Relaxed point defects in As4Se3 (Pnma)

Each is one defect in a periodic cell, named by the atoms that it adds and removes. Nearby atoms may have rearranged, and its site needn't be the most stable one. Unless it was free, the lattice is the bulk crystal's, which may come from another functional.

Ga in place of one As atom (As31GaSe24, charge -2), loosely relaxed in r2SCAN+rVV10:
56
Lattice="-9.4779 -7.9801 0 9.4779 -7.9801 0 0 -7.9801 10.499" pbc="T T T"
As 3.129 -10.119 0.712
As -6.349 -9.838 0.704
Se -3.204 -7.803 0.849
As 0.176 -5.98 0.84
Se -3.198 -4.177 0.848
As 0.312 -13.958 1.008
Se -3.092 -12.174 0.979
Se 6.39 -7.781 0.987
Se 0.78 -9.959 1.125
Se 0.779 -2.01 1.114
As -1.426 -7.225 2.282
As -1.422 -4.739 2.288
As -1.261 -15.215 2.465
As -1.262 -12.701 2.463
As -6.073 -12.712 2.841
As 3.407 -7.236 2.839
As 3.159 -15.219 3.011
As 3.16 -12.714 2.997
Se 5.603 -10 4.007
Se -3.87 -9.95 4.006
As -4.491 -13.965 4.29
Se -7.851 -12.162 4.298
Se 1.632 -7.787 4.298
Se 1.398 -15.848 4.427
As 4.776 -13.958 4.427
Se 1.391 -12.115 4.415
As -1.542 -17.908 4.571
As -1.538 -10.018 4.571
As 1.602 -5.984 5.872
Se 7.962 -11.825 6.038
Se -1.516 -8.119 6.037
As 4.527 -10.178 6.104
As -4.951 -9.777 6.102
Ga 1.313 -13.976 6.191
Se -1.623 -16.212 6.267
Se -1.629 -11.716 6.266
Se -5.533 -13.966 6.407
Se 3.824 -13.966 6.58
As 6.141 -11.438 7.495
As -3.336 -8.517 7.492
As -3.411 -16.925 7.639
As -3.416 -11.009 7.643
As 1.564 -16.717 8.033
As 1.561 -11.212 8.043
As 1.407 -19.238 8.116
As 1.4 -8.69 8.11
Se -0.875 -13.961 9.222
Se -0.756 -21.944 9.39
As -0.162 -10.066 9.447
As -0.15 -17.856 9.454
Se 3.316 -16.322 9.592
Se 3.319 -11.624 9.593
Se 3.057 -19.924 9.664
Se -6.423 -15.992 9.656
As -3.2 -13.97 9.781
As 6.375 -13.97 9.901

Ga in place of one As atom (As31GaSe24, charge -1, atomic moments summing to 0.5 μB), loosely relaxed in r2SCAN+rVV10:
56
Lattice="-9.4779 -7.9801 0 9.4779 -7.9801 0 0 -7.9801 10.499" pbc="T T T"
As 3.122 -10.057 0.719
As -6.363 -9.889 0.716
Se -3.164 -7.803 0.835
Se -3.188 -4.186 0.843
Se -3.141 -12.177 0.912
Se 6.359 -7.782 0.926
As 0.161 -5.973 0.933
As 0.254 -13.958 0.99
Se 0.765 -1.977 1.146
Se 0.773 -9.99 1.159
As -1.446 -7.233 2.349
As -1.352 -15.209 2.417
As -1.365 -12.708 2.404
As -1.461 -4.739 2.354
As 3.371 -7.231 2.849
As -6.114 -12.713 2.857
As 3.266 -15.214 2.982
As 3.226 -12.702 3
Se -3.895 -9.969 4.035
Se 5.598 -9.98 4.017
As -4.514 -13.962 4.289
Se -7.879 -12.173 4.327
Se 1.61 -7.788 4.317
Se 1.499 -15.896 4.378
As 4.858 -13.943 4.443
Se 1.435 -12.103 4.4
As -1.547 -17.912 4.578
As -1.56 -10.021 4.58
Ga 1.554 -14.009 5.929
As 1.595 -5.995 5.899
Se 7.942 -11.782 6.098
As 4.532 -10.074 6.123
As -4.955 -9.881 6.144
Se -1.545 -8.174 6.105
Se -1.607 -16.154 6.207
Se -1.619 -11.777 6.21
Se -5.539 -13.97 6.416
Se 3.898 -13.969 6.602
As 6.137 -11.316 7.547
As -3.391 -16.801 7.61
As -3.394 -11.134 7.625
As -3.345 -8.639 7.562
As 1.392 -19.195 8.111
As 1.471 -16.688 8.109
As 1.474 -11.239 8.103
As 1.39 -8.734 8.101
Se -0.854 -13.957 9.304
Se -0.764 -21.946 9.352
As -0.196 -17.9 9.509
As -0.201 -10.029 9.494
Se 3.081 -19.834 9.635
Se 3.221 -16.224 9.637
Se -6.4 -16.076 9.626
Se 3.223 -11.698 9.634
As -3.196 -13.972 9.768
As 6.367 -13.974 9.83

Ga in place of one As atom (As31GaSe24), loosely relaxed in r2SCAN+rVV10:
56
Lattice="-9.4779 -7.9801 0 9.4779 -7.9801 0 0 -7.9801 10.499" pbc="T T T"
As -6.385 -9.99 0.707
As 3.1 -9.949 0.703
Se -3.158 -12.176 0.872
Se -3.204 -7.807 0.934
Se 6.365 -7.785 0.889
As 0.142 -5.949 0.946
As 0.247 -13.933 0.988
Se -3.287 -4.237 0.976
Se 0.747 -2.024 1.148
Se 0.756 -9.929 1.157
As -1.378 -15.192 2.387
As -1.408 -12.697 2.376
As -1.422 -7.24 2.386
As -1.471 -4.748 2.408
As 3.344 -15.243 2.922
As -6.163 -12.722 2.899
As 3.333 -7.234 2.903
As 3.243 -12.69 2.96
Se -3.924 -10.004 4.082
Se 5.571 -9.94 4.06
Se 1.597 -16.024 4.346
Se -7.957 -12.185 4.335
Se 1.551 -7.798 4.343
As -4.575 -13.955 4.358
As 4.96 -13.92 4.368
Se 1.455 -12.096 4.42
As -1.57 -17.932 4.587
As -1.586 -10.006 4.602
Ga 2.022 -14.068 5.576
As 1.518 -5.998 5.915
Se -1.563 -16.112 6.142
Se -1.575 -11.823 6.159
Se 7.876 -11.733 6.183
As -4.949 -10.041 6.209
As 4.535 -9.906 6.182
Se -1.6 -8.225 6.199
Se -5.633 -13.961 6.471
Se 4.137 -13.978 6.604
As -3.34 -16.631 7.605
As -3.343 -11.298 7.628
As 6.118 -11.143 7.641
As -3.357 -8.808 7.661
As 1.372 -19.058 8.079
As 1.417 -11.321 8.142
As 1.382 -8.822 8.092
As 1.415 -16.561 8.165
Se -0.741 -21.935 9.345
Se -0.914 -13.927 9.332
As -0.239 -17.827 9.521
As -0.237 -10.067 9.509
Se 3.105 -19.675 9.561
Se -6.366 -16.206 9.585
Se 3.151 -16.075 9.686
Se 3.144 -11.826 9.668
As 6.39 -13.977 9.794
As -3.253 -13.985 9.858
